Relaxed point defects in Al3BN4 (Cm)

Each is one defect in a periodic cell, named by the atoms that it adds and removes. Nearby atoms may have rearranged, and its site needn't be the most stable one. Unless it was free, the lattice is the bulk crystal's, which may come from another functional.

One interstitial Al atom (Al37B12N48, charge +3), loosely relaxed in r2SCAN:
97
Lattice="4.7979 0 -9.1598 2.399 8.9784 -4.5799 10.8348 0 0.0013" pbc="T T T"
N 15.129 7.385 -12.628
N 9.652 8.875 -12.603
N 6.805 5.987 -12
N 12.226 7.493 -12.037
Al 11.27 6.007 -11.594
Al 16.733 7.477 -11.563
Al 13.833 7.556 -11.207
Al 8.408 5.985 -11.129
Al 13.768 4.514 -11.049
N 8.263 4.492 -9.972
N 13.86 6.112 -9.993
N 8.423 7.5 -9.988
N 13.887 3.01 -9.85
N 10.718 3.006 -9.779
N 5.71 4.595 -9.681
N 11.309 6.153 -9.69
N 5.756 7.531 -9.692
N 5.729 1.485 -9.63
B 7.079 4.934 -9.157
Al 15.564 6.083 -9.166
B 12.675 6.532 -9.172
Al 10.148 7.536 -9.227
Al 4.871 3.023 -9.141
B 7.172 7.605 -8.974
B 7.159 1.357 -8.875
Al 11.063 1.441 -8.912
Al 8.958 3.035 -8.943
Al 11.072 4.539 -8.894
B 13.074 2.996 -8.554
N 7.228 5.989 -8.035
N 12.722 7.583 -8.047
N 7.247 8.954 -7.974
N 12.683 1.722 -7.853
N 7.427 2.609 -7.759
N 12.647 4.265 -7.83
N 9.93 1.503 -7.46
N 9.81 4.34 -7.483
N 9.812 7.417 -7.459
N 4.38 0.01 -7.417
N 4.442 3.016 -7.391
N 4.359 6.002 -7.415
Al 8.888 0.022 -7.06
Al 8.871 5.902 -7.064
Al 14.329 7.523 -6.968
Al 8.864 8.919 -7.007
Al 14.347 1.505 -6.939
Al 14.326 4.504 -6.928
Al 8.969 2.847 -6.652
Al 11.427 7.405 -6.626
Al 5.989 0.007 -6.548
Al 6.046 2.953 -6.498
Al 5.966 5.981 -6.542
Al 11.447 1.544 -6.391
Al 11.372 4.395 -6.386
N 11.473 0.02 -5.389
N 6.012 1.476 -5.351
N 6.047 4.484 -5.395
N 11.452 5.942 -5.415
N 6.036 7.478 -5.413
N 11.481 8.853 -5.412
N 11.373 2.975 -5.253
N 8.778 0.063 -5.132
N 3.34 1.518 -5.096
N 3.346 4.487 -5.091
N 8.775 5.914 -5.145
N 3.357 7.471 -5.11
N 8.923 8.796 -5.113
N 8.757 2.974 -4.897
Al 13.214 0.031 -4.574
Al 13.188 3.002 -4.585
Al 13.215 5.985 -4.602
Al 7.754 7.418 -4.648
B 10.29 8.438 -4.594
Al 13.216 8.948 -4.589
Al 7.73 1.479 -4.517
Al 7.751 4.485 -4.538
B 10.198 0.092 -4.36
B 4.768 1.538 -4.389
B 4.779 4.461 -4.384
B 10.188 5.887 -4.374
B 4.787 7.47 -4.366
B 10.174 2.972 -4.197
N 4.815 2.994 -3.472
N 4.866 5.961 -3.407
N 10.254 1.495 -3.322
N 10.241 4.501 -3.342
N 2.008 0.03 -2.815
N 1.911 3.008 -2.848
N 7.37 4.469 -2.754
N 7.363 1.487 -2.731
Al 11.894 1.495 -2.351
Al 6.359 2.987 -2.401
Al 11.876 4.521 -2.417
Al 3.521 2.996 -2.085
Al 3.593 0.046 -1.908
Al 8.977 1.477 -1.874
N 3.525 1.564 -0.806

One interstitial Al atom (Al37B12N48, charge +4, atomic moments summing to 0.7 μB), loosely relaxed in r2SCAN:
97
Lattice="4.7979 0 -9.1598 2.399 8.9784 -4.5799 10.8348 0 0.0013" pbc="T T T"
N 15.13 7.38 -12.634
N 9.665 8.883 -12.571
N 6.806 5.993 -12.008
N 12.231 7.479 -12.033
Al 11.275 5.998 -11.591
Al 16.732 7.483 -11.571
Al 13.839 7.553 -11.208
Al 8.407 6.021 -11.141
Al 13.773 4.513 -11.039
N 8.253 4.526 -9.983
N 13.856 6.114 -9.991
N 8.423 7.507 -9.98
N 10.609 2.971 -9.812
N 13.904 2.998 -9.847
N 5.712 4.611 -9.685
N 11.303 6.143 -9.688
N 5.758 7.536 -9.698
N 5.788 1.491 -9.619
B 7.069 4.969 -9.167
Al 15.557 6.092 -9.171
B 12.67 6.528 -9.173
Al 10.148 7.53 -9.217
Al 4.891 3.039 -9.145
B 7.171 7.605 -8.974
Al 11.094 1.446 -8.915
Al 8.896 3.129 -8.91
Al 11.069 4.515 -8.92
B 7.158 1.332 -8.755
B 13.103 2.99 -8.547
N 12.717 7.582 -8.051
N 7.229 5.994 -8.036
N 7.247 8.957 -7.971
N 12.68 1.723 -7.857
N 12.638 4.249 -7.847
N 7.433 2.596 -7.736
N 9.927 1.49 -7.488
N 9.806 4.321 -7.497
N 9.809 7.412 -7.453
N 4.392 0.015 -7.423
N 4.44 3.015 -7.4
N 4.359 6.005 -7.417
Al 8.877 5.894 -7.062
Al 8.911 0.004 -7.033
Al 14.316 7.517 -6.973
Al 8.869 8.916 -7.006
Al 14.35 1.502 -6.939
Al 14.323 4.509 -6.936
Al 8.993 2.824 -6.626
Al 11.427 7.396 -6.627
Al 5.986 0.012 -6.525
Al 6.039 2.962 -6.486
Al 5.965 5.979 -6.545
Al 5.977 8.967 -6.539
Al 11.444 1.539 -6.385
Al 11.37 4.389 -6.388
N 11.471 0.017 -5.39
N 6.049 4.493 -5.394
N 11.454 5.934 -5.419
N 6.042 7.485 -5.409
N 11.489 8.846 -5.411
N 6.01 1.485 -5.346
N 11.37 2.971 -5.25
N 8.777 0.057 -5.124
N 3.342 1.52 -5.1
N 3.347 4.49 -5.099
N 8.774 5.907 -5.147
N 3.37 7.472 -5.11
N 8.923 8.796 -5.113
N 8.753 2.967 -4.882
Al 13.212 0.033 -4.59
Al 13.19 3.003 -4.591
Al 13.214 5.987 -4.611
Al 7.765 7.412 -4.642
B 10.295 8.432 -4.592
Al 13.228 8.94 -4.594
Al 7.729 1.471 -4.509
Al 7.753 4.482 -4.529
B 10.197 0.087 -4.357
B 4.766 1.553 -4.391
B 4.782 4.473 -4.398
B 10.189 5.879 -4.382
B 4.792 7.466 -4.365
B 10.171 2.973 -4.189
N 4.822 3.003 -3.484
N 4.87 5.973 -3.411
N 10.256 1.493 -3.311
N 10.242 4.493 -3.339
N 1.994 0.029 -2.828
N 1.929 3.007 -2.841
N 7.366 1.482 -2.727
N 7.373 4.457 -2.741
Al 11.894 1.499 -2.366
Al 6.363 2.974 -2.418
Al 11.879 4.527 -2.42
Al 3.553 3.077 -2.109
Al 8.975 1.467 -1.87
N 3.426 1.565 -0.828

One interstitial Al atom (Al37B12N48, charge +2, atomic moments summing to 0.5 μB), loosely relaxed in r2SCAN:
97
Lattice="4.7979 0 -9.1598 2.399 8.9784 -4.5799 10.8348 0 0.0013" pbc="T T T"
N 15.121 7.378 -12.646
N 9.658 8.886 -12.601
N 6.805 5.989 -11.998
N 12.221 7.489 -12.049
Al 11.257 6.01 -11.591
Al 16.712 7.472 -11.563
Al 13.8 7.537 -11.162
Al 8.414 5.99 -11.126
Al 13.768 4.513 -11.031
N 8.262 4.489 -9.984
N 13.892 6.08 -10.014
N 8.408 7.506 -9.992
N 10.732 3.006 -9.772
N 13.874 2.994 -9.831
N 5.722 4.588 -9.673
N 11.255 6.14 -9.719
N 5.754 7.528 -9.686
N 5.732 1.487 -9.625
B 7.089 4.922 -9.155
Al 15.55 6.071 -9.177
B 12.655 6.622 -9.248
Al 10.145 7.528 -9.248
Al 4.86 3.023 -9.145
B 7.167 7.603 -8.978
B 7.167 1.363 -8.882
Al 11.073 1.433 -8.909
Al 8.977 3.055 -8.948
Al 11.134 4.549 -8.887
B 13.064 2.96 -8.532
N 12.713 7.64 -8.057
N 7.238 5.976 -8.037
N 7.247 8.95 -7.969
N 12.684 1.681 -7.845
N 7.435 2.624 -7.766
N 12.652 4.195 -7.781
N 9.932 1.5 -7.458
N 9.827 4.343 -7.484
N 9.82 7.42 -7.47
N 4.38 0.001 -7.415
N 4.443 3.011 -7.388
N 4.353 6.009 -7.416
Al 8.895 0.014 -7.052
Al 8.888 5.902 -7.074
Al 14.305 7.53 -6.977
Al 8.869 8.915 -7.01
Al 14.352 1.496 -6.932
Al 14.322 4.505 -6.934
Al 8.98 2.855 -6.654
Al 5.966 5.984 -6.551
Al 11.441 7.409 -6.636
Al 5.99 0.011 -6.545
Al 6.052 2.96 -6.501
Al 11.439 1.538 -6.374
Al 11.367 4.382 -6.368
N 11.489 0.024 -5.38
N 6.017 1.484 -5.35
N 6.048 4.49 -5.399
N 11.46 5.941 -5.421
N 6.04 7.483 -5.422
N 11.475 8.851 -5.407
N 11.373 2.968 -5.235
N 8.772 5.915 -5.158
N 8.77 0.06 -5.14
N 3.347 1.519 -5.09
N 3.344 4.487 -5.094
N 3.365 7.475 -5.107
N 8.922 8.793 -5.121
N 8.755 2.978 -4.896
Al 7.759 7.417 -4.653
Al 13.213 0.029 -4.571
Al 13.185 3.002 -4.589
Al 13.217 5.991 -4.604
B 10.289 8.433 -4.592
Al 13.213 8.948 -4.591
Al 7.744 1.476 -4.513
Al 7.755 4.49 -4.534
B 10.196 0.028 -4.367
B 4.773 1.55 -4.388
B 4.777 4.473 -4.388
B 10.189 5.906 -4.377
B 4.788 7.474 -4.377
B 10.172 2.977 -4.172
N 4.817 2.997 -3.467
N 4.858 5.953 -3.419
N 10.239 1.544 -3.286
N 10.237 4.503 -3.337
N 1.906 3.01 -2.854
N 2.006 0.038 -2.808
N 7.371 4.47 -2.754
N 7.361 1.487 -2.735
Al 6.366 2.988 -2.395
Al 11.871 4.523 -2.413
Al 11.879 1.502 -2.35
Al 3.508 3 -2.092
Al 3.596 0.052 -1.907
Al 8.969 1.48 -1.86
N 3.532 1.575 -0.809

One interstitial B atom (Al36B13N48, charge +3), loosely relaxed in r2SCAN:
97
Lattice="4.7979 0 -9.1598 2.399 8.9784 -4.5799 10.8348 0 0.0013" pbc="T T T"
N 15.098 7.416 -12.667
N 9.631 8.805 -12.576
N 12.219 7.422 -12.055
N 6.819 6.064 -12.022
Al 11.307 5.922 -11.61
Al 16.691 7.535 -11.588
Al 11.294 8.91 -11.602
Al 8.431 6.049 -11.187
Al 13.829 7.427 -11.232
Al 13.787 4.442 -11.118
N 8.435 4.585 -9.958
N 13.847 5.969 -10.047
N 8.437 7.53 -10.021
N 13.916 8.874 -9.991
N 8.43 1.469 -9.764
N 13.869 3.087 -9.832
N 11.198 2.979 -9.672
N 11.163 5.977 -9.742
N 5.763 7.512 -9.714
N 11.349 8.843 -9.683
N 5.763 1.513 -9.6
N 5.835 4.591 -9.63
Al 4.823 3.056 -9.153
Al 10.225 4.478 -9.196
Al 15.552 6.051 -9.224
Al 10.16 7.463 -9.234
B 12.712 8.448 -9.191
Al 10.322 1.443 -9.111
B 7.213 4.975 -9.149
B 12.594 5.927 -8.991
B 7.197 7.571 -8.987
B 7.167 1.286 -8.761
B 12.59 3.11 -8.781
N 12.745 7.44 -8.056
N 12.618 4.652 -8.009
N 7.303 6.019 -8.043
N 7.266 8.868 -8.014
N 12.619 2.003 -7.698
N 4.392 6.048 -7.461
N 9.833 7.426 -7.465
N 4.316 0.084 -7.43
N 7.188 2.314 -7.429
N 4.312 3.112 -7.441
N 9.795 4.41 -7.427
N 9.885 1.406 -7.349
Al 8.921 2.894 -7.067
Al 8.916 8.944 -7.065
Al 14.24 1.601 -6.963
Al 14.22 4.601 -7.043
Al 8.912 5.938 -7.009
Al 14.34 7.547 -6.998
Al 5.917 0.01 -6.579
Al 5.997 6.09 -6.64
Al 11.438 7.431 -6.635
Al 11.396 4.441 -6.527
Al 11.418 1.553 -6.39
Al 5.68 3.136 -6.4
B 7.239 1.984 -5.921
N 5.982 1.496 -5.395
N 5.97 4.651 -5.398
N 11.443 5.966 -5.449
N 6.039 7.52 -5.447
N 11.461 8.875 -5.389
N 8.292 2.791 -5.302
N 11.491 3.056 -5.207
N 3.393 1.517 -5.07
N 3.394 4.605 -5.116
N 8.773 5.889 -5.13
N 3.342 7.516 -5.137
N 8.844 8.867 -5.14
Al 7.761 7.413 -4.666
Al 2.413 0.026 -4.589
Al 7.713 4.438 -4.641
B 4.753 4.981 -4.574
Al 13.148 6.05 -4.64
B 10.207 8.522 -4.594
Al 2.539 3.043 -4.509
B 10.231 5.934 -4.411
B 4.789 7.531 -4.397
B 4.776 1.4 -4.179
Al 8.761 1.452 -4.15
B 10.68 3.219 -3.962
N 4.88 6.03 -3.48
N 10.349 4.589 -3.384
N 10.268 1.99 -3.135
N 4.852 2.492 -3.107
N 7.403 4.395 -2.872
N 1.995 0.093 -2.826
N 7.563 1.406 -2.801
N 2.049 3.067 -2.758
Al 6.509 2.86 -2.401
Al 11.935 1.578 -2.312
Al 11.992 4.58 -2.342
Al 3.607 0.085 -1.925
Al 3.605 2.926 -1.792
Al 8.96 1.57 -1.651
Al 10.797 0.009 -0.012

One interstitial B atom (Al36B13N48, charge +2, atomic moments summing to 0.6 μB), loosely relaxed in r2SCAN:
97
Lattice="4.7979 0 -9.1598 2.399 8.9784 -4.5799 10.8348 0 0.0013" pbc="T T T"
N 15.091 7.423 -12.662
N 9.619 8.798 -12.621
N 6.813 6.066 -12.019
N 12.186 7.468 -12.034
Al 11.307 5.939 -11.606
Al 16.695 7.547 -11.585
Al 11.223 8.976 -11.537
Al 8.43 6.06 -11.19
Al 13.809 7.443 -11.229
Al 13.783 4.445 -11.112
N 8.436 4.585 -9.966
N 13.848 5.975 -10.044
N 8.457 7.537 -10.019
N 13.941 8.868 -9.977
N 8.433 1.468 -9.786
N 13.873 3.082 -9.832
N 11.199 2.974 -9.666
N 11.168 5.968 -9.73
N 5.776 7.51 -9.71
N 5.749 1.511 -9.628
N 5.835 4.593 -9.641
N 11.416 8.802 -9.626
Al 10.222 4.472 -9.191
Al 15.558 6.053 -9.228
Al 10.175 7.463 -9.219
B 12.752 8.421 -9.158
Al 10.308 1.441 -9.109
Al 4.833 3.051 -9.144
B 7.215 4.968 -9.148
B 12.599 5.918 -8.976
B 7.209 7.58 -8.985
B 7.169 1.291 -8.771
B 12.598 3.096 -8.777
N 12.627 4.642 -8.001
N 7.312 6.01 -8.043
N 12.772 7.41 -8.028
N 7.269 8.862 -8.013
N 12.64 1.992 -7.695
N 7.165 2.332 -7.504
N 4.402 6.045 -7.465
N 9.837 7.427 -7.45
N 4.33 0.086 -7.425
N 4.345 3.122 -7.428
N 9.786 4.401 -7.421
N 9.887 1.421 -7.344
Al 8.88 2.891 -7.059
Al 8.916 8.954 -7.07
Al 14.239 4.59 -7.037
Al 8.914 5.937 -6.999
Al 14.354 7.538 -6.986
Al 14.27 1.614 -6.943
Al 5.951 0.046 -6.565
Al 6.004 6.081 -6.644
Al 11.447 7.43 -6.625
Al 11.392 4.436 -6.527
Al 11.427 1.547 -6.391
Al 5.771 3.117 -6.428
B 7.271 1.801 -5.948
N 6.033 7.517 -5.459
N 5.873 1.547 -5.409
N 5.965 4.652 -5.407
N 11.434 5.964 -5.441
N 11.462 8.878 -5.385
N 8.258 2.801 -5.313
N 11.483 3.055 -5.207
N 3.362 1.522 -5.06
N 3.387 4.606 -5.115
N 8.76 5.9 -5.117
N 3.335 7.503 -5.141
N 8.84 8.869 -5.14
Al 2.426 0.024 -4.582
Al 7.697 4.431 -4.645
B 4.755 4.97 -4.577
Al 13.144 6.046 -4.636
Al 7.74 7.428 -4.645
B 10.203 8.532 -4.592
Al 2.526 3.047 -4.511
B 10.217 5.936 -4.405
B 4.786 7.54 -4.41
B 4.785 1.451 -4.229
Al 8.742 1.45 -4.193
B 10.659 3.216 -3.969
N 4.88 6.021 -3.478
N 10.339 4.59 -3.382
N 10.252 1.986 -3.155
N 4.848 2.52 -3.117
N 7.4 4.403 -2.867
N 1.991 0.091 -2.823
N 7.568 1.414 -2.808
N 2.041 3.067 -2.76
Al 6.502 2.862 -2.404
Al 11.919 1.577 -2.326
Al 11.985 4.578 -2.349
Al 3.613 0.084 -1.94
Al 3.604 2.927 -1.805
Al 8.975 1.571 -1.667
Al 10.809 0.009 -0.005

N in place of one Al atom (Al35B12N49, charge +2), loosely relaxed in r2SCAN:
96
Lattice="4.7979 0 -9.1598 2.399 8.9784 -4.5799 10.8348 0 0.0013" pbc="T T T"
Al 7.41 8.974 -13.695
N 15.151 8.03 -12.259
N 6.77 6.042 -12.009
N 12.214 7.495 -11.978
N 9.424 8.858 -11.88
N 7.115 8.943 -11.821
Al 11.309 5.984 -11.566
Al 16.724 7.548 -11.486
Al 11.255 8.945 -11.429
Al 8.394 6.053 -11.191
Al 13.797 4.523 -11.12
N 8.399 8.803 -11.12
Al 13.806 7.581 -11.05
N 8.432 1.576 -9.957
N 13.886 3.033 -9.984
N 8.455 4.587 -10.024
N 13.867 6.026 -9.982
N 8.408 7.639 -10.033
N 5.854 1.582 -9.661
N 11.183 3.004 -9.671
N 5.776 4.546 -9.708
N 11.169 6.005 -9.686
N 5.765 7.524 -9.627
Al 10.217 1.501 -9.161
Al 15.6 3.046 -9.19
Al 10.2 4.504 -9.2
Al 15.595 6.018 -9.193
B 7.215 1.966 -9.129
Al 10.245 7.516 -9.141
B 7.206 4.667 -9.028
B 12.641 3.024 -8.927
B 12.615 5.999 -8.923
B 7.135 7.611 -8.914
B 12.674 0.117 -8.772
N 12.726 1.634 -7.987
N 7.294 3.017 -8.03
N 12.701 4.504 -8.002
N 7.312 6.014 -8.035
N 12.666 7.418 -7.906
N 7.242 8.966 -7.93
N 9.781 1.435 -7.408
N 4.417 2.966 -7.427
N 9.815 4.465 -7.432
N 4.423 5.968 -7.42
N 9.818 7.486 -7.38
N 4.377 8.975 -7.363
Al 8.898 2.964 -6.996
Al 14.317 4.47 -7
Al 8.911 5.972 -7.004
Al 14.296 7.452 -6.996
Al 14.352 1.475 -6.944
Al 8.883 8.977 -6.937
Al 6.004 2.9 -6.564
Al 11.427 4.426 -6.594
Al 6.036 5.921 -6.595
Al 11.411 1.458 -6.541
Al 5.956 8.971 -6.468
Al 11.403 7.485 -6.444
N 11.443 2.955 -5.408
N 6.06 4.418 -5.441
N 11.423 5.891 -5.379
N 6.061 7.396 -5.36
N 11.415 0.042 -5.286
N 6.001 1.469 -5.313
N 3.361 1.473 -5.081
N 8.768 2.939 -5.111
N 3.366 4.446 -5.118
N 8.83 5.896 -5.091
N 3.454 7.383 -5.081
N 8.82 0.017 -5.002
Al 13.171 0.014 -4.568
Al 7.766 1.463 -4.562
Al 13.188 2.968 -4.625
Al 7.766 4.422 -4.608
Al 13.179 5.929 -4.609
B 4.825 7.001 -4.553
Al 7.884 7.454 -4.561
B 10.204 5.536 -4.548
B 4.78 1.461 -4.358
B 10.201 2.871 -4.394
B 4.806 4.357 -4.409
B 10.208 0.069 -4.314
N 4.895 5.913 -3.468
N 10.284 1.533 -3.372
N 4.889 3.006 -3.421
N 10.285 4.476 -3.44
N 7.433 1.479 -2.783
N 2.004 3.019 -2.848
N 7.413 4.482 -2.842
Al 11.908 1.521 -2.411
Al 6.506 2.982 -2.383
Al 11.904 4.519 -2.43
Al 3.618 3.062 -2.008
Al 9.029 1.49 -1.891
N 9.22 0.009 -0.697
N 6.41 0.003 -0.482

N in place of one Al atom (Al35B12N49, charge +4), loosely relaxed in r2SCAN:
96
Lattice="4.7979 0 -9.1598 2.399 8.9784 -4.5799 10.8348 0 0.0013" pbc="T T T"
B 15.197 8.706 -13.032
N 9.922 8.8 -12.574
N 15.141 7.287 -12.519
N 6.831 5.983 -12.013
N 12.364 7.488 -12.02
Al 11.39 6.005 -11.581
Al 16.801 7.512 -11.618
Al 8.42 6.063 -11.157
Al 13.79 4.521 -11.144
Al 13.904 7.555 -11.029
N 8.411 7.631 -10.074
N 13.856 3.031 -9.976
N 8.43 4.556 -10.002
N 13.841 6.029 -9.951
N 8.581 1.407 -9.839
N 11.174 6.047 -9.751
N 5.784 7.593 -9.774
N 5.261 1.203 -9.683
N 11.266 3.076 -9.706
N 5.762 4.515 -9.687
Al 10.431 1.525 -9.173
Al 15.583 2.998 -9.162
Al 10.197 4.532 -9.208
Al 15.615 6.055 -9.156
Al 10.171 7.533 -9.235
N 4.997 0.056 -9.134
B 12.636 3.353 -9.068
B 7.181 4.809 -9.087
B 12.565 6.302 -9.081
B 7.169 7.879 -9.143
B 7.75 1.245 -8.585
N 12.581 7.094 -7.887
N 7.19 8.613 -7.914
N 4.647 0.017 -7.767
N 12.735 4.032 -7.815
N 7.251 5.499 -7.845
N 7.359 2.3 -7.67
N 12.825 0.783 -7.477
N 9.857 4.429 -7.454
N 9.743 7.403 -7.516
N 10.04 1.484 -7.407
N 4.483 3.019 -7.403
N 4.376 6.075 -7.373
N 4.428 8.964 -7.347
Al 8.828 8.927 -7.184
Al 14.156 7.554 -7.07
Al 14.402 1.512 -6.978
Al 8.982 2.916 -6.981
Al 14.327 4.498 -6.991
Al 8.876 5.889 -7.03
Al 9.126 0.008 -6.897
Al 6.193 0.176 -6.613
Al 11.439 4.452 -6.575
Al 6.013 5.998 -6.58
Al 11.275 7.424 -6.556
Al 6.059 3.01 -6.527
Al 6.021 8.928 -6.5
Al 11.516 1.486 -6.36
N 5.999 4.56 -5.361
N 11.405 5.96 -5.413
N 6.176 7.459 -5.355
N 5.987 1.588 -5.312
N 11.474 3.065 -5.268
N 10.538 8.918 -5.332
N 8.919 8.977 -5.289
N 11.39 0.032 -5.185
N 13.521 7.892 -5.21
N 8.774 0.072 -5.093
N 3.403 1.612 -5.099
N 8.856 3.082 -5.088
N 3.389 4.69 -5.075
N 8.825 5.968 -5.133
Al 7.819 1.592 -4.586
Al 7.769 4.544 -4.62
B 4.794 4.948 -4.567
Al 13.075 6.109 -4.627
Al 7.969 7.48 -4.639
Al 2.417 0.094 -4.545
Al 2.437 3.102 -4.479
B 10.221 3.436 -4.518
B 4.761 1.876 -4.418
B 10.226 5.962 -4.377
B 10.129 0.228 -4.322
B 5.354 7.481 -4.13
N 4.941 6.139 -3.487
N 10.29 4.529 -3.428
N 4.761 2.732 -3.219
N 10.125 0.978 -3.067
N 7.345 1.497 -2.871
N 7.393 4.472 -2.862
N 1.901 2.9 -2.711
Al 11.773 1.366 -2.394
Al 6.425 2.98 -2.443
Al 11.908 4.491 -2.407
Al 8.814 1.429 -1.82
Al 3.521 2.911 -1.822

N in place of one Al atom (Al35B12N49, charge -2), loosely relaxed in r2SCAN:
96
Lattice="4.7979 0 -9.1598 2.399 8.9784 -4.5799 10.8348 0 0.0013" pbc="T T T"
Al 7.43 8.904 -13.56
B 15.059 8.857 -13.37
N 9.742 8.93 -12.907
N 15.086 7.3 -12.563
N 6.813 5.915 -12.03
N 12.186 7.569 -12.024
N 6.961 8.802 -11.769
Al 11.277 6.037 -11.628
Al 16.682 7.368 -11.531
Al 8.408 5.988 -11.171
Al 13.789 7.569 -11.163
Al 13.835 4.5 -11.137
N 7.936 8.826 -10.623
N 13.787 6.05 -10.008
N 8.264 7.486 -10.006
N 13.922 3.037 -9.929
N 8.402 4.6 -9.851
N 13.78 8.974 -9.885
N 5.865 1.442 -9.704
N 11.256 3.08 -9.681
N 5.727 4.499 -9.696
N 11.16 6.104 -9.728
N 5.687 7.411 -9.672
B 7.286 1.072 -9.256
Al 10.302 1.525 -9.164
Al 10.205 4.558 -9.205
Al 15.53 5.942 -9.201
Al 10.09 7.594 -9.232
Al 15.579 8.944 -9.225
Al 4.915 2.954 -9.119
B 12.647 3.322 -9.053
B 12.559 6.366 -9.141
B 7.144 7.385 -8.882
B 7.217 4.622 -8.768
N 7.354 8.828 -8.078
N 7.262 6.083 -7.979
N 12.673 7.358 -8.013
N 12.741 4.114 -7.844
N 12.663 0.946 -7.695
N 7.23 3.486 -7.712
N 9.762 1.563 -7.419
N 4.449 2.836 -7.378
N 9.893 4.556 -7.426
N 4.37 5.89 -7.437
N 9.865 7.515 -7.427
N 4.449 8.912 -7.444
Al 8.735 0.065 -7.045
Al 14.304 1.342 -6.965
Al 8.865 3.103 -6.995
Al 14.352 4.351 -6.954
Al 8.91 6.023 -6.989
Al 14.312 7.426 -7.034
Al 6.088 8.958 -6.666
Al 5.979 5.965 -6.562
Al 11.35 1.454 -6.466
Al 11.472 4.458 -6.548
Al 11.454 7.508 -6.5
Al 5.988 3.042 -6.378
N 6.101 7.477 -5.52
N 11.472 5.976 -5.419
N 11.481 3.007 -5.33
N 5.993 4.612 -5.309
N 3.37 7.422 -5.185
N 11.547 8.91 -5.186
N 8.732 0.058 -5.119
N 3.443 1.379 -5.115
N 8.873 3.103 -5.074
N 3.369 4.477 -5.091
N 8.796 6.016 -5.117
N 8.814 8.965 -5.09
N 6.15 1.871 -5.004
B 5.065 0.851 -4.857
Al 7.753 4.548 -4.632
Al 13.21 5.957 -4.644
Al 7.773 7.511 -4.643
Al 7.873 1.59 -4.493
Al 2.542 2.92 -4.547
B 10.244 3.374 -4.521
B 10.222 6.026 -4.38
B 4.851 7.499 -4.443
B 10.164 0.025 -4.287
B 4.798 4.653 -4.23
N 4.875 6.207 -3.455
N 10.325 4.48 -3.432
N 10.221 1.069 -3.156
N 4.805 3.662 -3.05
N 1.988 2.909 -2.811
N 7.467 4.551 -2.849
N 7.445 1.538 -2.699
Al 6.444 3.072 -2.48
Al 6.519 0.016 -2.394
Al 11.877 1.387 -2.434
Al 11.928 4.432 -2.404
Al 3.552 3.118 -1.854
Al 9.01 1.41 -1.768
N 3.739 1.495 -0.903

N in place of one Al atom (Al35B12N49, charge -4), loosely relaxed in r2SCAN:
96
Lattice="4.7979 0 -9.1598 2.399 8.9784 -4.5799 10.8348 0 0.0013" pbc="T T T"
B 15.067 8.954 -13.491
N 9.489 8.769 -12.787
N 15.149 7.585 -12.596
N 6.868 6.007 -11.99
N 12.26 7.367 -12.019
N 6.858 8.964 -11.963
Al 11.309 5.975 -11.596
Al 16.745 7.487 -11.568
Al 13.805 7.463 -11.224
Al 8.446 5.969 -11.103
Al 13.804 4.522 -11.045
N 8.49 7.49 -9.991
N 13.871 8.892 -9.967
N 13.898 3.016 -9.882
N 8.514 4.512 -9.923
N 13.838 6.025 -9.912
N 5.765 1.483 -9.713
N 11.219 2.937 -9.655
N 5.796 4.523 -9.678
N 11.234 5.982 -9.657
N 5.778 7.475 -9.683
N 11.255 8.916 -9.502
Al 4.844 2.986 -9.156
Al 15.615 5.979 -9.189
Al 10.198 7.478 -9.188
B 12.588 8.628 -9.166
Al 15.61 8.95 -9.188
Al 10.196 1.431 -9.119
Al 10.292 4.441 -9.113
B 12.615 6.263 -9.1
B 7.213 1.198 -8.891
B 7.225 4.68 -8.88
B 7.236 7.497 -8.926
B 12.641 2.91 -8.804
N 12.759 1.362 -7.977
N 7.299 6.127 -8.015
N 12.725 7.397 -8.042
N 7.29 8.935 -7.969
N 7.262 2.152 -7.691
N 7.261 3.737 -7.696
N 12.691 4.056 -7.732
N 9.925 1.568 -7.416
N 4.487 2.936 -7.377
N 9.86 4.473 -7.368
N 4.413 5.895 -7.42
N 9.844 7.44 -7.404
N 4.381 8.973 -7.424
Al 14.352 1.461 -6.97
Al 8.875 2.905 -6.982
Al 8.914 5.947 -6.959
Al 14.34 7.421 -7.027
Al 8.928 8.946 -6.957
Al 14.315 4.378 -6.946
Al 6.138 0.016 -6.597
Al 11.406 1.422 -6.556
Al 6.024 5.883 -6.531
Al 11.432 7.439 -6.511
Al 6.002 8.944 -6.546
Al 6.054 2.937 -6.447
Al 11.396 4.349 -6.434
N 6.038 7.423 -5.459
N 11.5 5.932 -5.376
N 11.546 8.953 -5.408
N 6.061 1.434 -5.289
N 11.472 2.862 -5.269
N 6.056 4.446 -5.283
N 3.33 7.384 -5.205
N 3.385 1.456 -5.074
N 3.402 4.436 -5.064
N 8.787 5.98 -5.095
N 8.807 8.941 -5.105
N 8.849 2.925 -5.046
Al 7.859 1.414 -4.593
Al 13.233 5.931 -4.606
Al 7.755 7.479 -4.574
Al 2.501 8.934 -4.572
Al 2.422 2.951 -4.544
Al 7.874 4.454 -4.547
B 10.227 2.621 -4.414
B 4.792 7.506 -4.443
B 4.84 1.419 -4.305
B 4.829 4.496 -4.301
B 10.22 6.046 -4.251
N 4.879 5.866 -3.375
N 4.877 2.896 -3.312
N 10.309 1.829 -3.201
N 10.28 4.959 -3.161
N 7.461 1.458 -2.806
N 2.041 3.046 -2.782
N 7.43 4.421 -2.787
Al 11.923 1.546 -2.381
Al 6.507 2.931 -2.359
Al 11.897 4.554 -2.392
Al 9.038 1.538 -1.878
Al 3.615 2.976 -1.861
N 3.665 1.421 -0.814
